Relaxed structures: Pm-3m LuMg(110) on Ia-3 Gd2O3(110)

4 cells of LuMg(110) on 1 of Gd2O3(110), with [1-1-2] along [1-1-1]; the film is strained by +2.1% and +2.1% in the plane and −0.9% along its normal. The learned potential PET-MAD placed the film on the substrate, for up to three pairs of terminations. DFT then relaxed up to 6 Å on each side of the interface, with the rest of the substrate held and the rest of the film rigid, and the same atoms of each slab alone.

The interface (40 Gd, 20 Lu, 20 Mg and 60 O atoms), relaxed in r2SCAN+rVV10:
140
Lattice="9.281 0 0 -3.0936 8.7502 0 0 0 43.2" pbc="T T F"
O 0.876 4.303 6.545
O 3.855 2.333 6.61
Gd 4.344 0.209 6.744
O 6.716 5.975 6.776
O 2.48 7.079 6.824
Gd 1.564 2.264 6.918
Gd 4.66 6.597 6.933
O 2.286 0.023 7.145
O -0.645 2.017 7.116
Gd -1.237 4.229 7.08
Gd 1.751 5.41 8.238
O 5.322 0.85 8.526
O 4.087 5.288 8.515
Gd -1.749 7.345 8.528
O 5.312 7.934 8.451
Gd 4.469 3.035 8.619
O 6.683 3.417 8.75
O 2.132 3.162 8.819
O -0.466 5.474 8.763
Gd 7.563 1.28 8.85
O 2.097 6.539 10.242
O -0.739 8.64 10.163
Gd 4.433 6.73 10.288
O -0.471 2.337 10.42
Gd 4.632 0 10.513
Gd -1.538 4.38 10.502
O 6.663 6.421 10.562
Gd 1.75 2.035 10.727
O 4.095 2.215 10.736
O 6.93 0.077 10.819
Gd -1.353 7.519 12.101
O 6.676 3.268 12.173
O 4.104 5.64 12.186
Gd 7.928 1.368 12.339
O -0.489 5.319 12.267
Gd 1.741 5.743 12.339
O 2.084 3.5 12.411
O 0.856 0.821 12.505
O 0.856 7.937 12.492
Gd 4.447 3.418 12.577
O 3.95 8.743 13.914
Gd 7.54 4.512 13.996
O -2.355 6.801 14.009
O 3.833 1.873 14.139
Gd 1.547 2.188 14.234
Gd 4.641 6.563 14.234
O -0.739 2.502 14.328
O 2.355 6.324 14.459
Gd 1.741 8.613 14.471
O 5.331 4.383 14.553
Gd 7.928 0.957 15.89
O 2.238 3.554 15.962
O -0.856 5.189 15.975
O 1.01 0.875 16.056
Gd 4.447 3.007 16.128
Gd -1.741 7.382 16.128
O 0.489 7.807 16.2
O 5.699 1.107 16.294
O 5.177 7.485 16.281
Gd 1.353 5.606 16.366
O 5.448 4.3 17.703
O 8.271 2.14 17.797
Gd 1.353 2.325 17.785
O 2.605 6.7 17.928
Gd 4.641 0 18.023
Gd -1.547 4.375 18.023
O 3.582 2.05 18.117
O -2.083 6.61 18.247
O 0.739 4.45 18.342
Gd 4.835 6.426 18.26
Gd 4.833 3.134 19.683
O 1.018 1.275 19.77
O 0.503 7.66 19.776
O 5.689 0.941 19.856
Gd 7.925 1.355 19.901
Gd 1.742 5.75 19.924
O 7.041 3.55 20.05
O 5.182 7.869 19.986
O 3.944 5.192 20.087
Gd -1.736 7.809 20.132
O 0.882 4.376 21.539
Gd 4.466 0.136 21.632
O 3.853 2.41 21.612
O 6.928 6.277 21.714
Gd 4.616 6.559 21.82
Gd 1.57 2.184 21.853
O 2.339 6.868 21.905
O 8.574 1.943 21.999
Gd -1.347 4.231 22.014
O -0.855 8.746 22.111
Gd 1.683 5.348 23.498
Gd -1.703 7.408 23.629
Gd 7.488 1.106 23.722
Gd 4.51 3.117 23.684
O 6.79 3.371 23.739
O 4.016 5.326 23.666
O 5.308 7.757 23.69
O 5.217 0.845 23.789
O 2.118 3.107 23.904
O -0.614 5.424 23.862
Lu 4.605 6.53 25.338
Lu 7.708 4.349 25.442
Lu 4.691 0.199 25.72
Lu 1.696 2.404 25.807
Mg 1.592 5.792 26.71
Mg -1.443 7.905 26.731
Mg 7.981 1.232 26.766
Mg 4.714 3.367 26.825
Mg 6.311 5.688 28.644
Mg 0.099 3.529 28.696
Mg 3.265 7.864 28.686
Mg 3.25 1.321 28.785
Lu 6.374 2.406 29.208
Lu 3.191 4.628 29.184
Lu 0.142 6.83 29.23
Lu 0.197 0.255 29.263
Lu 4.806 0.261 31.641
Mg 7.9 1.355 31.641
Lu 1.713 2.449 31.641
Mg 4.806 3.543 31.641
Lu -1.381 4.636 31.641
Mg 1.713 5.73 31.641
Lu 4.806 6.824 31.641
Mg -1.381 7.918 31.641
Mg 3.264 1.356 34.156
Mg 0.17 3.543 34.156
Mg 6.357 5.731 34.156
Mg 3.264 7.918 34.156
Lu 0.167 0.261 34.259
Lu 6.355 2.448 34.259
Lu 3.261 4.636 34.259
Lu 0.167 6.823 34.259
Lu 4.809 0.263 36.633
Lu 1.715 2.45 36.633
Lu -1.378 4.638 36.633
Lu 4.809 6.825 36.633
Mg 7.903 1.357 36.824
Mg 4.81 3.544 36.824
Mg 1.716 5.732 36.824
Mg -1.378 7.919 36.824

The strained slab of Pm-3m LuMg(110) alone (20 Lu and 20 Mg atoms), relaxed in r2SCAN+rVV10:
40
Lattice="9.281 0 0 -3.0936 8.7502 0 0 0 24" pbc="T T F"
Mg 7.85 1.245 6.762
Mg 4.755 3.433 6.763
Mg 1.661 5.622 6.763
Mg -1.432 7.809 6.763
Lu 4.756 0.153 7.008
Lu 1.661 2.341 7.009
Lu -1.432 4.526 7.009
Lu 4.755 6.714 7.009
Lu 0.114 0.151 9.367
Lu 6.302 2.338 9.366
Lu 3.208 4.526 9.366
Lu 0.114 6.713 9.367
Mg 3.208 1.245 9.495
Mg 0.114 3.433 9.496
Mg 6.301 5.62 9.495
Mg 3.207 7.807 9.495
Lu 4.752 0.149 12.012
Mg 7.846 1.243 12.012
Lu 1.659 2.336 12.012
Mg 4.752 3.43 12.012
Lu -1.435 4.524 12.012
Mg 1.659 5.618 12.012
Lu 4.752 6.712 12.012
Mg -1.435 7.805 12.012
Mg 3.209 1.243 14.527
Mg 0.116 3.431 14.527
Mg 6.303 5.618 14.527
Mg 3.21 7.806 14.527
Lu 0.113 0.148 14.63
Lu 6.301 2.336 14.63
Lu 3.207 4.523 14.63
Lu 0.113 6.711 14.63
Lu 4.755 0.15 17.004
Lu 1.661 2.338 17.004
Lu -1.432 4.525 17.004
Lu 4.755 6.713 17.004
Mg 7.849 1.244 17.195
Mg 4.756 3.432 17.195
Mg 1.662 5.619 17.195
Mg -1.432 7.807 17.195

The interface (40 Gd, 20 Lu, 20 Mg and 60 O atoms), relaxed in r2SCAN+rVV10:
140
Lattice="9.281 0 0 -3.0936 8.7502 0 0 0 43.2" pbc="T T F"
O 5.227 0.868 6.583
O 5.501 8.121 6.623
Gd 1.771 5.185 6.655
O 3.972 5.198 6.702
Gd 4.447 2.975 6.85
O -0.416 5.6 6.814
O 2.098 3.131 6.927
Gd -1.784 7.336 6.854
Gd 7.387 1.198 7.006
O 6.569 3.303 6.989
Gd 4.451 6.703 8.202
O -0.764 8.646 8.182
O 2.084 6.516 8.324
Gd -1.507 4.33 8.439
O -0.491 2.303 8.475
Gd 1.518 8.736 8.503
O 6.686 6.398 8.61
O 6.862 0.111 8.848
Gd 1.705 2.024 8.783
O 4.056 2.179 8.85
O 6.68 3.291 10.247
O 4.108 5.671 10.224
Gd -1.333 7.495 10.206
O -0.475 5.331 10.335
Gd 7.919 1.392 10.412
Gd 1.743 5.739 10.421
O 2.074 3.516 10.483
O 0.865 0.794 10.584
Gd 4.456 3.443 10.643
O 0.834 7.917 10.568
O 3.95 8.743 11.932
Gd 7.54 4.512 12.014
O -2.355 6.801 12.027
O 3.833 1.873 12.157
Gd 1.547 2.188 12.252
O -0.739 2.502 12.346
Gd 4.641 6.563 12.252
O 2.355 6.324 12.477
Gd 1.741 8.613 12.489
O 5.331 4.383 12.571
Gd 7.928 0.957 13.909
O 2.238 3.554 13.98
O -0.856 5.189 13.993
O 1.01 0.875 14.074
Gd 4.447 3.007 14.146
Gd -1.741 7.382 14.146
O 0.489 7.807 14.218
O 5.699 1.107 14.312
O 5.177 7.485 14.299
Gd 1.353 5.606 14.384
O 5.448 4.3 15.721
O 8.271 2.14 15.816
Gd 1.353 2.325 15.803
O 2.605 6.7 15.946
Gd 4.641 0 16.041
Gd -1.547 4.375 16.041
O 3.582 2.05 16.135
Gd 4.835 6.426 16.278
O -2.083 6.61 16.265
O 0.739 4.45 16.36
Gd 4.835 3.144 17.697
O 1.01 1.265 17.782
O 0.489 7.643 17.769
O 5.699 0.943 17.863
Gd 7.928 1.368 17.935
Gd 1.741 5.743 17.935
O 5.177 7.875 18.007
O 7.043 3.562 18.088
O 3.95 5.196 18.101
Gd -1.741 7.794 18.173
O 0.874 4.383 19.527
Gd 4.439 0.143 19.594
O 3.843 2.436 19.614
O 6.931 6.253 19.743
Gd 1.557 2.2 19.799
Gd 4.637 6.551 19.831
O 8.556 1.947 20.047
Gd -1.339 4.236 20.043
O 2.351 6.887 19.952
O 2.241 0.021 20.175
Gd 1.742 5.338 21.541
O 5.268 0.815 21.601
O 4.08 5.259 21.646
O 5.337 7.885 21.574
Gd -1.736 7.375 21.74
Gd 4.442 3.03 21.756
O 2.059 3.107 21.849
O 6.697 3.41 21.762
Gd 7.492 1.179 21.925
O -0.499 5.462 21.871
Gd 4.495 6.663 23.409
Gd -1.533 4.336 23.538
O -0.829 8.577 23.526
O -0.674 2.149 23.637
O 2.099 6.427 23.593
Gd 1.512 8.715 23.628
Gd 1.617 2.004 23.697
O 6.756 6.401 23.682
O 6.891 0.023 23.823
O 3.989 2.223 23.83
Lu -1.628 7.519 25.253
Lu 7.742 1.095 25.386
Lu 1.653 5.585 25.473
Lu 4.464 3.055 25.666
Mg 7.731 4.33 26.711
Mg 4.657 6.362 26.655
Mg 1.422 2.331 26.759
Mg 1.437 8.673 26.772
Mg 6.146 8.705 28.594
Mg 6.165 2.107 28.653
Mg 3.011 4.354 28.684
Mg -0.061 6.536 28.651
Lu 3.069 7.576 29.137
Lu 3.038 1.119 29.158
Lu -0.085 3.241 29.243
Lu 6.137 5.413 29.199
Lu 7.681 1.055 31.597
Mg 1.494 2.149 31.597
Lu 4.588 3.243 31.597
Mg 7.681 4.336 31.597
Lu 1.494 5.43 31.597
Mg 4.588 6.524 31.597
Lu -1.6 7.618 31.597
Mg 1.494 8.711 31.597
Mg 6.139 2.15 34.112
Mg 3.045 4.337 34.112
Mg -0.049 6.525 34.112
Mg 6.139 8.712 34.112
Lu 3.042 1.055 34.216
Lu -0.051 3.242 34.216
Lu 6.136 5.43 34.216
Lu 3.042 7.617 34.216
Lu 7.684 1.056 36.59
Lu 4.59 3.244 36.59
Lu 1.497 5.432 36.59
Lu -1.597 7.619 36.59
Mg 1.498 2.15 36.781
Mg 7.685 4.338 36.781
Mg 4.591 6.526 36.781
Mg 1.498 8.713 36.781
